Relaxed structures from a DFT study of CHNH2 adsorbed on Si/Ti-terminated C54-TiSi2(131) (axes a < b < c)

They can include metastable forms and reference structures, such as a clean host or a free molecule. Learned potentials proposed many of the starting structures, and made any amorphous part.

A slab (CH3NSi48Ti24), relaxed in rev-vdW-DF2 with the first 36 atoms held:
77
Lattice="11.2998 0 0 -0.3276 9.7828 0 0 0 22.5" pbc="T T F"
Ti 2.534 0.134 6.02
Si -0.004 1.211 6
Si 8.731 2.317 6.04
Ti 6.192 3.394 6.02
Si 3.653 4.472 6
Si 1.088 5.578 6.04
Ti 9.849 6.655 6.02
Si 7.311 7.733 6
Si 4.746 8.839 6.04
Si 6.667 0.95 6.576
Si 4.103 2.057 6.615
Ti 1.564 3.134 6.596
Si 10.325 4.211 6.576
Si 7.76 5.317 6.615
Ti 5.221 6.395 6.596
Si 2.682 7.472 6.576
Si 0.117 8.578 6.615
Ti 8.879 9.656 6.596
Si 4.083 0.167 8.302
Si 1.518 1.274 8.342
Ti 10.279 2.351 8.322
Si 7.74 3.428 8.302
Si 5.175 4.535 8.342
Ti 2.636 5.612 8.322
Si 0.098 6.689 8.302
Si 8.832 7.796 8.342
Ti 6.294 8.873 8.322
Si 8.189 1.013 8.918
Ti 5.651 2.09 8.898
Si 3.112 3.168 8.878
Si 0.547 4.274 8.918
Ti 9.308 5.351 8.898
Si 6.769 6.428 8.878
Si 4.204 7.535 8.918
Ti 1.666 8.612 8.898
Si 10.427 9.69 8.878
Si 0.515 2.39 10.617
Si 4.172 5.64 10.611
Si 7.825 8.915 10.62
Si 5.602 0.257 10.678
Ti 3.044 1.327 10.68
Si 9.255 3.505 10.659
Ti 6.695 4.581 10.658
Si 1.623 6.786 10.681
Ti 10.36 7.856 10.674
Ti 9.723 1.038 11.231
Si 7.219 2.145 11.185
Si 10.869 5.412 11.175
Ti 5.739 7.565 11.216
Si 3.245 8.675 11.177
Si 0.949 0.001 11.281
Si 4.605 3.262 11.297
Ti 2.073 4.304 11.26
Si 8.244 6.529 11.256
Si 8.28 4.53 12.834
Ti 7.153 0.274 12.882
Si 4.689 1.268 12.915
Ti 10.784 3.568 12.932
Ti 3.208 6.827 12.871
Si 2.021 2.425 12.957
Si 5.662 5.723 12.97
Si 0.674 7.802 12.957
Si 9.309 8.967 12.975
Ti 2.232 9.77 13.45
Si -0.025 1.038 13.486
Si 8.723 2.129 13.53
Ti 6.209 3.245 13.453
Si 3.7 4.315 13.516
Si 1.262 5.434 13.479
Ti 9.854 6.433 13.485
Si 7.296 7.564 13.482
Si 4.783 8.647 13.548
C -0.106 4.929 14.636
H 11.116 3.894 15.057
N 10.561 5.942 15.472
H -0.096 6.554 15.981
H 9.861 5.557 16.113

A slab (CH3NSi48Ti24), relaxed in rev-vdW-DF2 with the first 36 atoms held:
77
Lattice="11.2998 0 0 -0.3276 9.7828 0 0 0 22.5" pbc="T T F"
Ti 2.534 0.134 6.02
Si -0.004 1.211 6
Si 8.731 2.317 6.04
Ti 6.192 3.394 6.02
Si 3.653 4.472 6
Si 1.088 5.578 6.04
Ti 9.849 6.655 6.02
Si 7.311 7.733 6
Si 4.746 8.839 6.04
Si 6.667 0.95 6.576
Si 4.103 2.057 6.615
Ti 1.564 3.134 6.596
Si 10.325 4.211 6.576
Si 7.76 5.317 6.615
Ti 5.221 6.395 6.596
Si 2.682 7.472 6.576
Si 0.117 8.578 6.615
Ti 8.879 9.656 6.596
Si 4.083 0.167 8.302
Si 1.518 1.274 8.342
Ti 10.279 2.351 8.322
Si 7.74 3.428 8.302
Si 5.175 4.535 8.342
Ti 2.636 5.612 8.322
Si 0.098 6.689 8.302
Si 8.832 7.796 8.342
Ti 6.294 8.873 8.322
Si 8.189 1.013 8.918
Ti 5.651 2.09 8.898
Si 3.112 3.168 8.878
Si 0.547 4.274 8.918
Ti 9.308 5.351 8.898
Si 6.769 6.428 8.878
Si 4.204 7.535 8.918
Ti 1.666 8.612 8.898
Si 10.427 9.69 8.878
Si 0.515 2.399 10.622
Si 4.172 5.666 10.607
Si 5.568 0.257 10.681
Ti 3.043 1.339 10.703
Si 9.258 3.51 10.674
Ti 6.701 4.578 10.676
Si 1.606 6.774 10.667
Ti 10.354 7.85 10.683
Si 7.815 8.919 10.652
Si 3.197 8.67 11.146
Ti 9.733 1.046 11.207
Si 7.207 2.114 11.171
Ti 2.087 4.312 11.213
Si 10.884 5.405 11.169
Si 8.292 6.494 11.183
Si 0.934 0.015 11.281
Si 4.606 3.28 11.256
Ti 5.734 7.583 11.27
Ti 10.797 3.562 12.884
Si 8.32 4.611 12.92
Si 5.633 5.712 12.932
Ti 3.154 6.807 12.868
Si 0.703 7.819 12.896
Si 9.319 8.971 12.938
Ti 7.129 0.267 13.027
Si 4.652 1.353 12.955
Si 1.959 2.497 12.991
Ti 2.518 0.027 13.426
Si 8.717 2.214 13.392
Ti 6.211 3.302 13.431
Ti 9.896 6.517 13.422
Si 11.258 1.073 13.497
Si 3.618 4.325 13.487
Si 1.112 5.389 13.525
Si 7.41 7.44 13.499
Si 4.609 8.753 13.494
C 6.288 8.544 14.677
N 6.935 9.728 15.209
H 5.814 7.877 15.416
H 7.866 9.577 15.612
H 6.689 0.521 15.832

A slab (CH3NSi48Ti24), relaxed in rev-vdW-DF2 with the first 36 atoms held:
77
Lattice="11.2998 0 0 -0.3276 9.7828 0 0 0 22.5" pbc="T T F"
Ti 2.534 0.134 6.02
Si -0.004 1.211 6
Si 8.731 2.317 6.04
Ti 6.192 3.394 6.02
Si 3.653 4.472 6
Si 1.088 5.578 6.04
Ti 9.849 6.655 6.02
Si 7.311 7.733 6
Si 4.746 8.839 6.04
Si 6.667 0.95 6.576
Si 4.103 2.057 6.615
Ti 1.564 3.134 6.596
Si 10.325 4.211 6.576
Si 7.76 5.317 6.615
Ti 5.221 6.395 6.596
Si 2.682 7.472 6.576
Si 0.117 8.578 6.615
Ti 8.879 9.656 6.596
Si 4.083 0.167 8.302
Si 1.518 1.274 8.342
Ti 10.279 2.351 8.322
Si 7.74 3.428 8.302
Si 5.175 4.535 8.342
Ti 2.636 5.612 8.322
Si 0.098 6.689 8.302
Si 8.832 7.796 8.342
Ti 6.294 8.873 8.322
Si 8.189 1.013 8.918
Ti 5.651 2.09 8.898
Si 3.112 3.168 8.878
Si 0.547 4.274 8.918
Ti 9.308 5.351 8.898
Si 6.769 6.428 8.878
Si 4.204 7.535 8.918
Ti 1.666 8.612 8.898
Si 10.427 9.69 8.878
Si 0.524 2.403 10.622
Si 4.173 5.641 10.619
Si 7.83 8.913 10.62
Si 5.602 0.255 10.677
Ti 3.05 1.315 10.659
Si 9.269 3.522 10.69
Ti 6.719 4.585 10.66
Si 1.607 6.782 10.681
Ti 10.356 7.852 10.675
Si 0.951 0.002 11.245
Ti 9.738 1.043 11.19
Si 7.258 2.137 11.174
Si 10.88 5.414 11.187
Ti 5.743 7.566 11.205
Si 3.241 8.661 11.174
Si 4.63 3.243 11.277
Ti 2.098 4.303 11.297
Si 8.264 6.521 11.273
Ti 7.137 0.282 12.888
Si 4.68 1.269 12.902
Ti 10.809 3.544 12.9
Si 8.346 4.555 12.918
Si 5.609 5.727 12.916
Ti 3.137 6.824 12.888
Si 0.677 7.829 12.907
Si 2.025 2.416 12.967
Si 9.287 9.007 12.957
Ti 9.843 6.542 13.445
Ti 2.226 9.774 13.428
Si 11.249 1.048 13.461
Si 8.77 2.096 13.517
Ti 6.214 3.228 13.487
Si 1.007 5.46 13.525
Si 7.257 7.547 13.48
Si 4.771 8.619 13.55
Si 3.579 4.425 13.643
C 4.522 3.404 14.889
H 4.042 2.585 15.424
N 5.731 3.902 15.508
H 5.789 4.911 15.673
H 6.037 3.38 16.332

A slab (CH3NSi48Ti24), relaxed in rev-vdW-DF2 with the first 36 atoms held:
77
Lattice="11.2998 0 0 -0.3276 9.7828 0 0 0 22.5" pbc="T T F"
Ti 2.534 0.134 6.02
Si -0.004 1.211 6
Si 8.731 2.317 6.04
Ti 6.192 3.394 6.02
Si 3.653 4.472 6
Si 1.088 5.578 6.04
Ti 9.849 6.655 6.02
Si 7.311 7.733 6
Si 4.746 8.839 6.04
Si 6.667 0.95 6.576
Si 4.103 2.057 6.615
Ti 1.564 3.134 6.596
Si 10.325 4.211 6.576
Si 7.76 5.317 6.615
Ti 5.221 6.395 6.596
Si 2.682 7.472 6.576
Si 0.117 8.578 6.615
Ti 8.879 9.656 6.596
Si 4.083 0.167 8.302
Si 1.518 1.274 8.342
Ti 10.279 2.351 8.322
Si 7.74 3.428 8.302
Si 5.175 4.535 8.342
Ti 2.636 5.612 8.322
Si 0.098 6.689 8.302
Si 8.832 7.796 8.342
Ti 6.294 8.873 8.322
Si 8.189 1.013 8.918
Ti 5.651 2.09 8.898
Si 3.112 3.168 8.878
Si 0.547 4.274 8.918
Ti 9.308 5.351 8.898
Si 6.769 6.428 8.878
Si 4.204 7.535 8.918
Ti 1.666 8.612 8.898
Si 10.427 9.69 8.878
Si 0.504 2.408 10.639
Si 4.182 5.644 10.605
Si 7.826 8.91 10.615
Si 5.595 0.259 10.675
Ti 3.043 1.336 10.677
Si 9.251 3.502 10.666
Ti 6.699 4.579 10.654
Si 1.628 6.785 10.676
Ti 10.36 7.846 10.679
Ti 9.722 1.036 11.23
Si 7.21 2.142 11.182
Ti 2.086 4.31 11.244
Si 10.876 5.4 11.172
Ti 5.737 7.572 11.229
Si 3.236 8.689 11.179
Si 0.948 0.004 11.27
Si 4.609 3.266 11.292
Si 8.241 6.529 11.256
Si 8.28 4.538 12.832
Ti 7.139 0.262 12.873
Si 4.682 1.284 12.915
Si 2.042 2.451 12.948
Ti 3.226 6.835 12.856
Ti 10.775 3.606 13.046
Si 5.668 5.716 12.96
Si 0.683 7.819 12.954
Si 9.28 8.962 12.957
Si -0.01 0.989 13.432
Ti 9.856 6.456 13.421
Ti 2.54 0.014 13.457
Si 8.683 2.123 13.499
Ti 6.208 3.25 13.458
Si 3.691 4.338 13.528
Si 1.279 5.479 13.456
Si 7.307 7.562 13.499
Si 4.761 8.672 13.546
C -0.073 5.08 14.673
N 11.148 3.76 15.226
H 10.948 5.937 15.344
H 0.705 3.382 15.643
H 10.329 3.551 15.801
